Relaxed structures from a DFT study of Mo((CH3)3CN)2(N(CH3)2)2 adsorbed on Mo(110) precovered with 14.3 Si per nm²

They can include metastable forms and reference structures, such as a clean host or a free molecule. Learned potentials proposed many of the starting structures, and made any amorphous part.

A slab (C12H30Mo101N4Si25), relaxed in rev-vdW-DF2 with the first 50 atoms held:
172
Lattice="13.6343 0 0 -4.5448 12.8545 0 0 0 27.5" pbc="T T F"
Mo 0 0 6
Mo 2.727 0 6
Mo 5.454 0 6
Mo 8.181 0 6
Mo 10.907 0 6
Mo -0.909 2.571 6
Mo 1.818 2.571 6
Mo 4.545 2.571 6
Mo 7.272 2.571 6
Mo 9.998 2.571 6
Mo -1.818 5.142 6
Mo 0.909 5.142 6
Mo 3.636 5.142 6
Mo 6.363 5.142 6
Mo 9.089 5.142 6
Mo -2.727 7.713 6
Mo 0 7.713 6
Mo 2.727 7.713 6
Mo 5.454 7.713 6
Mo 8.181 7.713 6
Mo -3.636 10.284 6
Mo -0.909 10.284 6
Mo 1.818 10.284 6
Mo 4.545 10.284 6
Mo 7.272 10.284 6
Mo 0.909 1.286 8.226
Mo 3.636 1.286 8.226
Mo 6.363 1.286 8.226
Mo 9.089 1.286 8.226
Mo 11.816 1.286 8.226
Mo 0 3.856 8.226
Mo 2.727 3.856 8.226
Mo 5.454 3.856 8.226
Mo 8.181 3.856 8.226
Mo 10.907 3.856 8.226
Mo -0.909 6.427 8.226
Mo 1.818 6.427 8.226
Mo 4.545 6.427 8.226
Mo 7.272 6.427 8.226
Mo 9.999 6.427 8.226
Mo -1.818 8.998 8.226
Mo 0.909 8.998 8.226
Mo 3.636 8.998 8.226
Mo 6.363 8.998 8.226
Mo 9.089 8.998 8.226
Mo -2.727 11.569 8.226
Mo 0 11.569 8.226
Mo 2.727 11.569 8.226
Mo 5.454 11.569 8.226
Mo 8.181 11.569 8.226
Mo -0.002 0.006 10.423
Mo 2.732 0.009 10.431
Mo 5.457 0.011 10.442
Mo 8.183 0 10.429
Mo 10.008 2.573 10.437
Mo 12.715 2.57 10.435
Mo 0.906 5.143 10.428
Mo 3.631 5.13 10.444
Mo 6.359 5.133 10.429
Mo 9.092 5.137 10.423
Mo 11.812 5.15 10.435
Mo -2.726 7.726 10.449
Mo 2.731 7.721 10.437
Mo 8.178 7.717 10.439
Mo -3.632 10.28 10.44
Mo 1.813 10.273 10.435
Mo 7.269 10.271 10.449
Mo 6.366 12.846 10.437
Mo 1.83 2.57 10.465
Mo 4.547 2.569 10.469
Mo 7.262 2.571 10.465
Mo 0.001 7.72 10.458
Mo 5.443 7.706 10.453
Mo -0.9 10.29 10.454
Mo 4.543 10.278 10.461
Mo 0.858 1.258 12.632
Mo 9.096 1.282 12.623
Mo 0.002 3.864 12.624
Mo 8.227 3.873 12.644
Mo 1.812 6.423 12.618
Mo 7.25 6.43 12.596
Mo 9.98 6.421 12.63
Mo -2.707 11.572 12.602
Mo 2.723 11.567 12.607
Mo 8.193 11.572 12.622
Mo 3.634 1.246 12.714
Mo 6.377 1.294 12.689
Mo 11.783 1.254 12.676
Mo 2.717 3.843 12.679
Mo 5.46 3.902 12.704
Mo 10.942 3.896 12.672
Mo -0.928 6.436 12.665
Mo 4.509 6.39 12.663
Mo -1.823 9.011 12.695
Mo 0.905 9.025 12.692
Mo 3.644 8.969 12.689
Mo 6.369 8.988 12.69
Mo 9.09 9 12.689
Mo 0.031 11.603 12.658
Mo 5.465 11.57 12.685
Si 7.794 0.068 14.611
Si 4.613 2.544 14.621
Si 1.36 5.022 14.642
Si -0.894 2.528 14.726
Si 1.718 2.548 14.696
Si 7.36 2.577 14.73
Si 10.006 2.622 14.721
Si 5.223 7.718 14.737
Si 2.344 7.758 14.746
Si 7.945 7.771 14.732
Si -3.38 10.218 14.736
Si 2.242 10.212 14.744
Si -0.64 10.258 14.742
Si 7.719 5.212 14.818
Si 10.655 7.736 14.757
Si -0.294 7.782 14.793
Si 4.875 10.178 14.803
Si 7.535 10.26 14.754
Si -3.176 12.786 14.837
Si 10.132 0.189 14.897
Si -1.013 4.991 14.866
Si 10.172 5.149 14.917
Si -0.825 12.782 14.946
Si 8.016 12.838 14.901
Si 5.357 5.189 14.951
H 6.406 0.284 16.56
H 2.749 5.304 16.655
H 1.086 11.526 16.729
N 4.284 0.332 16.777
N 4.817 4.792 16.803
H 3.838 6.681 17.021
C 1.063 12.578 17.064
C 3.645 5.612 17.212
Mo 4.391 2.568 17.27
H 6.172 6.332 17.427
H 0.399 3.878 17.483
H 6.841 4.668 17.493
H -2.242 12.85 17.491
H -1.174 11.417 17.553
C 5.944 5.276 17.66
C -1.223 12.51 17.697
H 0.521 1.378 18.048
N 2.787 2.783 17.962
H 1.253 12.604 18.143
H 8.308 2.42 18.286
H 3.462 5.471 18.287
H 7.855 0.717 18.513
N 5.646 2.366 18.492
C 0.79 4.088 18.489
H 1.29 5.064 18.473
H 5.634 5.201 18.71
H -0.953 12.752 18.736
C 1.735 2.96 18.948
C 0.91 1.661 19.038
C 7.932 1.689 19.018
H -0.059 4.151 19.186
H 1.505 0.834 19.445
C 6.574 2.144 19.585
H 0.053 1.832 19.707
H 8.668 1.597 19.831
H 7.301 4.205 19.791
H 5.844 0.121 20.048
C 2.352 3.288 20.315
H 2.947 4.213 20.263
C 6.768 3.45 20.382
C 5.993 1.088 20.545
H 3.009 2.472 20.647
H 5.799 3.86 20.704
H 5.029 1.425 20.951
H 1.559 3.43 21.065
H 7.368 3.233 21.277
H 6.689 0.933 21.383

A slab (C12H30Mo101N4Si25), relaxed in rev-vdW-DF2 with the first 50 atoms held:
172
Lattice="13.6343 0 0 -4.5448 12.8545 0 0 0 27.5" pbc="T T F"
Mo 0 0 6
Mo 2.727 0 6
Mo 5.454 0 6
Mo 8.181 0 6
Mo 10.907 0 6
Mo -0.909 2.571 6
Mo 1.818 2.571 6
Mo 4.545 2.571 6
Mo 7.272 2.571 6
Mo 9.998 2.571 6
Mo -1.818 5.142 6
Mo 0.909 5.142 6
Mo 3.636 5.142 6
Mo 6.363 5.142 6
Mo 9.089 5.142 6
Mo -2.727 7.713 6
Mo 0 7.713 6
Mo 2.727 7.713 6
Mo 5.454 7.713 6
Mo 8.181 7.713 6
Mo -3.636 10.284 6
Mo -0.909 10.284 6
Mo 1.818 10.284 6
Mo 4.545 10.284 6
Mo 7.272 10.284 6
Mo 0.909 1.286 8.226
Mo 3.636 1.286 8.226
Mo 6.363 1.286 8.226
Mo 9.089 1.286 8.226
Mo 11.816 1.286 8.226
Mo 0 3.856 8.226
Mo 2.727 3.856 8.226
Mo 5.454 3.856 8.226
Mo 8.181 3.856 8.226
Mo 10.907 3.856 8.226
Mo -0.909 6.427 8.226
Mo 1.818 6.427 8.226
Mo 4.545 6.427 8.226
Mo 7.272 6.427 8.226
Mo 9.999 6.427 8.226
Mo -1.818 8.998 8.226
Mo 0.909 8.998 8.226
Mo 3.636 8.998 8.226
Mo 6.363 8.998 8.226
Mo 9.089 8.998 8.226
Mo -2.727 11.569 8.226
Mo 0 11.569 8.226
Mo 2.727 11.569 8.226
Mo 5.454 11.569 8.226
Mo 8.181 11.569 8.226
Mo 0.002 0.012 10.449
Mo 5.454 0.012 10.445
Mo 10.891 0.002 10.438
Mo 12.724 2.562 10.432
Mo -1.818 5.143 10.424
Mo 3.644 5.146 10.441
Mo 6.355 5.145 10.444
Mo 9.093 5.13 10.429
Mo 0.912 5.152 10.431
Mo 8.187 7.712 10.43
Mo 10.908 7.705 10.429
Mo -3.635 10.289 10.426
Mo -0.913 10.285 10.428
Mo 1.812 10.28 10.442
Mo 4.534 10.277 10.429
Mo 7.274 10.28 10.41
Mo 2.723 0.008 10.464
Mo 8.157 0 10.459
Mo 1.829 2.576 10.458
Mo 4.557 2.575 10.469
Mo 7.27 2.571 10.478
Mo 9.994 2.554 10.453
Mo 0.012 7.716 10.455
Mo 2.739 7.713 10.451
Mo 5.446 7.716 10.455
Mo 0.001 3.852 12.595
Mo 2.741 3.855 12.637
Mo 8.208 3.88 12.647
Mo 7.281 6.424 12.609
Mo 9.983 6.412 12.629
Mo -1.802 9.002 12.617
Mo 6.418 9.021 12.617
Mo 9.131 9.032 12.641
Mo -0.009 11.568 12.643
Mo 5.434 11.568 12.576
Mo 8.164 11.559 12.623
Mo 0.892 1.299 12.72
Mo 3.629 1.295 12.684
Mo 6.345 1.285 12.71
Mo 9.075 1.26 12.73
Mo 11.801 1.282 12.653
Mo 5.467 3.905 12.719
Mo 10.922 3.868 12.663
Mo -0.939 6.414 12.673
Mo 1.812 6.415 12.653
Mo 4.521 6.429 12.726
Mo 0.912 8.993 12.659
Mo 3.629 9.031 12.706
Mo 2.687 11.54 12.665
Mo -2.748 11.561 12.666
Si 1.368 4.885 14.626
Si 5.443 7.906 14.631
Si -0.415 10.101 14.647
Si 10.735 0.049 14.687
Si -0.747 2.433 14.71
Si 0.045 7.62 14.722
Si 2.802 7.599 14.685
Si 10.932 7.567 14.692
Si 8.237 7.685 14.65
Si 2.447 0.008 14.777
Si 5.113 0.043 14.777
Si 7.731 0.044 14.786
Si 2.186 2.473 14.783
Si 4.774 2.527 14.767
Si 7.499 2.533 14.775
Si 10.171 2.481 14.771
Si -1 4.856 14.842
Si 6.025 10.433 14.819
Si 8.856 12.831 14.761
Si 10.174 5.013 14.906
Si 7.699 5.144 14.872
Si -2.766 10.016 14.883
Si 8.443 10.236 14.89
Si 3.678 10.364 14.915
Si 5.341 5.407 14.967
H 2.642 5.245 16.635
H 1.343 9.137 16.581
H 1.409 10.936 16.715
N 4.727 5.667 16.799
N 3.303 9.962 16.752
H 3.68 3.802 16.888
C 1.851 9.983 17.059
C 3.531 4.861 17.153
Mo 4.252 7.902 17.18
H 4.978 11.136 17.357
H 6.742 5.75 17.486
H 8.4 8.176 17.524
H 3.398 11.952 17.53
H 5.981 4.136 17.614
C 3.929 10.991 17.634
C 5.814 5.222 17.721
H 7.362 10.568 17.784
N 5.773 8.429 17.907
H 1.703 9.911 18.143
H 3.353 4.934 18.231
H 0.418 7.42 18.467
N 3.1 7.527 18.468
H 1.031 5.757 18.583
C 8.081 7.987 18.559
H 7.944 6.905 18.691
H 3.862 10.65 18.679
H 5.516 5.443 18.757
C 7.1 10.272 18.811
C 6.79 8.764 18.886
C 0.907 6.699 19.137
H 8.881 8.314 19.24
H 6.249 10.875 19.153
H 7.959 10.492 19.462
C 2.266 7.241 19.617
H 1.453 9.266 19.897
H 0.245 6.511 19.996
H 3.089 5.243 20.057
C 6.299 8.402 20.296
H 6.109 7.321 20.374
C 2.061 8.532 20.439
C 2.965 6.22 20.54
H 5.369 8.938 20.532
H 3.028 8.989 20.693
H 3.952 6.591 20.849
H 7.058 8.674 21.045
H 2.351 6.07 21.44
H 1.535 8.286 21.373

A slab (C12H30Mo101N4Si25), relaxed in rev-vdW-DF2 with the first 50 atoms held:
172
Lattice="13.6343 0 0 -4.5448 12.8545 0 0 0 27.5" pbc="T T F"
Mo 0 0 6
Mo 2.727 0 6
Mo 5.454 0 6
Mo 8.181 0 6
Mo 10.907 0 6
Mo -0.909 2.571 6
Mo 1.818 2.571 6
Mo 4.545 2.571 6
Mo 7.272 2.571 6
Mo 9.998 2.571 6
Mo -1.818 5.142 6
Mo 0.909 5.142 6
Mo 3.636 5.142 6
Mo 6.363 5.142 6
Mo 9.089 5.142 6
Mo -2.727 7.713 6
Mo 0 7.713 6
Mo 2.727 7.713 6
Mo 5.454 7.713 6
Mo 8.181 7.713 6
Mo -3.636 10.284 6
Mo -0.909 10.284 6
Mo 1.818 10.284 6
Mo 4.545 10.284 6
Mo 7.272 10.284 6
Mo 0.909 1.286 8.226
Mo 3.636 1.286 8.226
Mo 6.363 1.286 8.226
Mo 9.089 1.286 8.226
Mo 11.816 1.286 8.226
Mo 0 3.856 8.226
Mo 2.727 3.856 8.226
Mo 5.454 3.856 8.226
Mo 8.181 3.856 8.226
Mo 10.907 3.856 8.226
Mo -0.909 6.427 8.226
Mo 1.818 6.427 8.226
Mo 4.545 6.427 8.226
Mo 7.272 6.427 8.226
Mo 9.999 6.427 8.226
Mo -1.818 8.998 8.226
Mo 0.909 8.998 8.226
Mo 3.636 8.998 8.226
Mo 6.363 8.998 8.226
Mo 9.089 8.998 8.226
Mo -2.727 11.569 8.226
Mo 0 11.569 8.226
Mo 2.727 11.569 8.226
Mo 5.454 11.569 8.226
Mo 8.181 11.569 8.226
Mo 10.909 0.009 10.432
Mo -0.893 2.57 10.438
Mo 4.544 2.559 10.445
Mo 9.996 2.559 10.449
Mo -1.821 5.146 10.41
Mo 0.92 5.149 10.429
Mo 3.642 5.146 10.442
Mo 6.367 5.14 10.428
Mo 9.088 5.137 10.426
Mo 8.18 7.721 10.429
Mo 10.901 7.713 10.43
Mo -3.639 10.295 10.429
Mo -0.901 10.28 10.444
Mo 1.809 10.28 10.441
Mo 4.542 10.273 10.431
Mo 7.271 10.282 10.425
Mo 0.004 0.017 10.453
Mo 2.729 0 10.478
Mo 1.841 2.571 10.459
Mo 7.276 2.563 10.464
Mo 0.008 7.71 10.455
Mo 2.715 7.712 10.451
Mo 5.442 7.709 10.455
Mo 3.625 12.85 10.458
Mo 0.896 12.85 10.469
Mo 0.019 3.858 12.576
Mo 5.463 3.857 12.643
Mo 10.924 3.866 12.623
Mo -0.964 6.405 12.618
Mo 7.256 6.424 12.617
Mo 9.958 6.394 12.642
Mo -1.827 9.002 12.61
Mo 9.105 9.014 12.629
Mo -2.754 11.546 12.646
Mo 2.713 11.57 12.637
Mo 5.452 11.573 12.596
Mo 0.923 1.311 12.73
Mo 3.654 1.286 12.709
Mo 6.369 1.276 12.684
Mo 9.107 1.272 12.72
Mo 11.832 1.289 12.653
Mo 2.767 3.885 12.664
Mo 8.202 3.865 12.666
Mo 1.825 6.395 12.706
Mo 4.542 6.433 12.659
Mo 0.932 8.996 12.726
Mo 3.642 9.011 12.652
Mo 6.393 9.011 12.673
Mo -0.013 11.521 12.718
Mo 8.166 11.557 12.663
Si 5.869 5.324 14.647
Si 0.012 7.521 14.632
Si 4.083 10.54 14.628
Si 10.745 0.138 14.71
Si -0.737 2.522 14.687
Si 10.852 7.74 14.653
Si 2.654 7.826 14.684
Si 5.411 7.804 14.722
Si 8.157 7.858 14.692
Si 2.499 0.038 14.774
Si 5.223 0.045 14.765
Si 7.813 0.098 14.783
Si 13.46 0.09 14.771
Si 2.267 2.527 14.785
Si 4.886 2.528 14.777
Si 7.552 2.563 14.777
Si 10.232 2.595 14.761
Si -0.569 4.993 14.82
Si 6.452 10.569 14.842
Si 1.778 5.061 14.914
Si 10.646 5.19 14.891
Si 8.22 5.409 14.883
Si -2.247 10.284 14.871
Si 8.912 10.413 14.907
Si 0.112 10.021 14.966
H 4.117 6.285 16.593
H 2.803 10.209 16.639
H 4.047 4.485 16.709
N 2.154 5.463 16.751
N 0.724 9.761 16.797
H 1.749 11.638 16.896
C 3.606 5.436 17.061
Mo 1.214 7.526 17.177
C 1.909 10.58 17.158
H 0.475 4.292 17.352
H 2.053 3.472 17.528
H -1.294 9.659 17.476
C 1.525 4.435 17.632
H 10.713 7.295 17.561
H -0.547 11.279 17.614
C -0.371 10.194 17.716
H 11.718 4.877 17.773
N -0.301 6.995 17.916
H 3.748 5.495 18.146
H 2.085 10.506 18.236
H 5.039 8.171 18.384
N 2.376 7.915 18.452
C -2.595 7.453 18.599
H 4.362 9.802 18.577
H 1.59 4.776 18.676
C -1.643 5.152 18.803
H -2.447 8.529 18.761
H -0.076 9.97 18.753
C -1.31 6.655 18.899
H -0.799 4.532 19.129
C 4.539 8.848 19.092
H 10.239 7.116 19.275
H 11.134 4.934 19.457
C 3.219 8.228 19.588
H 4.178 6.265 19.827
H 5.216 9.032 19.94
H 2.266 10.158 20.068
C -0.8 6.987 20.31
C 3.513 6.937 20.382
H -0.602 8.065 20.404
H 0.13 6.44 20.524
C 2.484 9.193 20.542
H 2.581 6.404 20.62
H 1.541 8.749 20.889
H -1.552 6.706 21.064
H 4.016 7.199 21.325
H 3.121 9.388 21.417

A slab (C12H30Mo101N4Si25), relaxed in rev-vdW-DF2 with the first 50 atoms held:
172
Lattice="13.6343 0 0 -4.5448 12.8545 0 0 0 27.5" pbc="T T F"
Mo 0 0 6
Mo 2.727 0 6
Mo 5.454 0 6
Mo 8.181 0 6
Mo 10.907 0 6
Mo -0.909 2.571 6
Mo 1.818 2.571 6
Mo 4.545 2.571 6
Mo 7.272 2.571 6
Mo 9.998 2.571 6
Mo -1.818 5.142 6
Mo 0.909 5.142 6
Mo 3.636 5.142 6
Mo 6.363 5.142 6
Mo 9.089 5.142 6
Mo -2.727 7.713 6
Mo 0 7.713 6
Mo 2.727 7.713 6
Mo 5.454 7.713 6
Mo 8.181 7.713 6
Mo -3.636 10.284 6
Mo -0.909 10.284 6
Mo 1.818 10.284 6
Mo 4.545 10.284 6
Mo 7.272 10.284 6
Mo 0.909 1.286 8.226
Mo 3.636 1.286 8.226
Mo 6.363 1.286 8.226
Mo 9.089 1.286 8.226
Mo 11.816 1.286 8.226
Mo 0 3.856 8.226
Mo 2.727 3.856 8.226
Mo 5.454 3.856 8.226
Mo 8.181 3.856 8.226
Mo 10.907 3.856 8.226
Mo -0.909 6.427 8.226
Mo 1.818 6.427 8.226
Mo 4.545 6.427 8.226
Mo 7.272 6.427 8.226
Mo 9.999 6.427 8.226
Mo -1.818 8.998 8.226
Mo 0.909 8.998 8.226
Mo 3.636 8.998 8.226
Mo 6.363 8.998 8.226
Mo 9.089 8.998 8.226
Mo -2.727 11.569 8.226
Mo 0 11.569 8.226
Mo 2.727 11.569 8.226
Mo 5.454 11.569 8.226
Mo 8.181 11.569 8.226
Mo 10.909 0.009 10.432
Mo -0.893 2.57 10.438
Mo 4.544 2.559 10.445
Mo 9.996 2.559 10.449
Mo -1.821 5.146 10.411
Mo 0.919 5.149 10.429
Mo 3.642 5.146 10.442
Mo 6.367 5.14 10.428
Mo 9.089 5.137 10.427
Mo 8.18 7.721 10.429
Mo 10.901 7.713 10.43
Mo -3.639 10.295 10.429
Mo -0.901 10.28 10.444
Mo 1.809 10.28 10.441
Mo 4.542 10.273 10.43
Mo 7.271 10.282 10.425
Mo 0.004 0.017 10.452
Mo 2.729 0 10.477
Mo 1.841 2.571 10.459
Mo 7.276 2.563 10.464
Mo 0.008 7.71 10.456
Mo 2.715 7.712 10.451
Mo 5.442 7.709 10.455
Mo 3.625 12.85 10.458
Mo 0.896 12.85 10.468
Mo 0.019 3.858 12.576
Mo 5.463 3.857 12.642
Mo 10.925 3.866 12.623
Mo -0.964 6.405 12.619
Mo 7.256 6.424 12.617
Mo 9.958 6.394 12.643
Mo -1.827 9.001 12.61
Mo 9.105 9.014 12.63
Mo -2.754 11.546 12.645
Mo 2.713 11.57 12.637
Mo 5.452 11.573 12.596
Mo 0.923 1.311 12.729
Mo 3.654 1.286 12.709
Mo 6.369 1.276 12.683
Mo 9.106 1.272 12.72
Mo 11.832 1.289 12.653
Mo 2.768 3.885 12.664
Mo 8.202 3.865 12.666
Mo 1.825 6.395 12.705
Mo 4.542 6.433 12.659
Mo 0.932 8.996 12.726
Mo 3.642 9.011 12.652
Mo 6.393 9.011 12.673
Mo -0.013 11.521 12.718
Mo 8.165 11.557 12.662
Si 5.871 5.323 14.647
Si 0.014 7.521 14.634
Si 4.082 10.539 14.629
Si 10.743 0.138 14.71
Si -0.736 2.522 14.688
Si 10.853 7.74 14.654
Si 2.657 7.825 14.683
Si 5.413 7.803 14.722
Si 8.158 7.858 14.692
Si 2.498 0.038 14.774
Si 5.223 0.046 14.764
Si 7.813 0.098 14.782
Si 13.46 0.09 14.771
Si 2.266 2.526 14.784
Si 4.885 2.527 14.776
Si 7.551 2.563 14.776
Si 10.232 2.595 14.761
Si -0.567 4.993 14.82
Si 6.451 10.569 14.842
Si 1.78 5.061 14.914
Si 10.647 5.19 14.892
Si 8.222 5.409 14.883
Si -2.247 10.285 14.87
Si 8.911 10.413 14.907
Si 0.111 10.021 14.965
H 4.124 6.28 16.599
H 2.798 10.229 16.643
H 4.05 4.479 16.703
N 2.159 5.46 16.75
N 0.722 9.763 16.796
H 1.73 11.649 16.902
C 3.611 5.429 17.06
Mo 1.227 7.529 17.174
C 1.899 10.591 17.161
H 0.478 4.293 17.35
H 2.054 3.47 17.525
H -1.297 9.644 17.469
C 1.527 4.434 17.629
H 10.736 7.303 17.578
H -0.562 11.27 17.613
C -0.378 10.185 17.713
H 11.735 4.879 17.778
N -0.281 6.994 17.926
H 3.751 5.478 18.146
H 2.073 10.516 18.24
H 5.048 8.275 18.322
N 2.401 7.926 18.436
C -2.573 7.453 18.617
H 4.334 9.884 18.567
H 1.594 4.773 18.674
C -1.625 5.15 18.808
H -2.424 8.527 18.79
H -0.084 9.962 18.75
C -1.288 6.651 18.91
H -0.783 4.525 19.132
C 4.543 8.922 19.055
H 10.261 7.109 19.29
H 11.152 4.931 19.462
C 3.251 8.255 19.562
H 4.296 6.333 19.766
H 5.232 9.105 19.895
H 2.224 10.138 20.075
C -0.773 6.975 20.322
C 3.603 6.965 20.334
H -0.575 8.052 20.421
H 0.158 6.427 20.529
C 2.499 9.182 20.539
H 2.696 6.389 20.567
H 1.586 8.695 20.907
H -1.522 6.69 21.076
H 4.097 7.235 21.279
H 3.149 9.404 21.399
